Relaxed structures: Pm-3m NiAl(110) on Fm-3m MgO(100)

3 cells of NiAl(110) on 4 of MgO(100), with [1-10] along [001]; the film is strained by +3.6% and −2.4% in the plane and +0.7% along its normal. The learned potential PET-MAD placed the film on the substrate, for up to three pairs of terminations. DFT then relaxed up to 6 Å on each side of the interface, with the rest of the substrate held and the rest of the film rigid, and the same atoms of each slab alone.

The strained slab of Pm-3m NiAl(110) alone (18 Al and 18 Ni atoms), relaxed in r2SCAN+rVV10:
36
Lattice="2.9591 2.9591 0 -5.9181 5.9181 0 0 0 24" pbc="T T F"
Al -0.481 0.492 6.846
Al -2.454 2.465 6.846
Al -4.427 4.437 6.846
Ni 0.012 2.958 7.023
Ni -1.961 4.931 7.023
Ni -3.934 6.903 7.023
Ni -1.468 1.477 8.953
Al 0.998 1.971 8.955
Ni -3.441 3.45 8.953
Al -0.975 3.943 8.955
Ni -5.414 5.423 8.953
Al -2.948 5.916 8.955
Al -0.483 0.49 10.986
Al -2.455 2.463 10.986
Ni 0.01 2.956 10.974
Al -4.428 4.436 10.986
Ni -1.962 4.929 10.974
Ni -3.935 6.902 10.974
Ni -1.47 1.475 13.021
Al 0.996 1.969 13.01
Ni -3.443 3.448 13.021
Al -0.977 3.942 13.01
Ni -5.415 5.42 13.021
Al -2.95 5.915 13.01
Ni 0.013 2.959 15.003
Ni -1.96 4.931 15.003
Ni -3.933 6.904 15.003
Al -0.481 0.493 15.057
Al -2.454 2.466 15.057
Al -4.426 4.438 15.057
Ni -1.463 1.483 17.001
Ni -3.436 3.456 17.001
Ni -5.409 5.429 17.001
Al 1.001 1.976 17.116
Al -0.971 3.949 17.116
Al -2.944 5.922 17.116
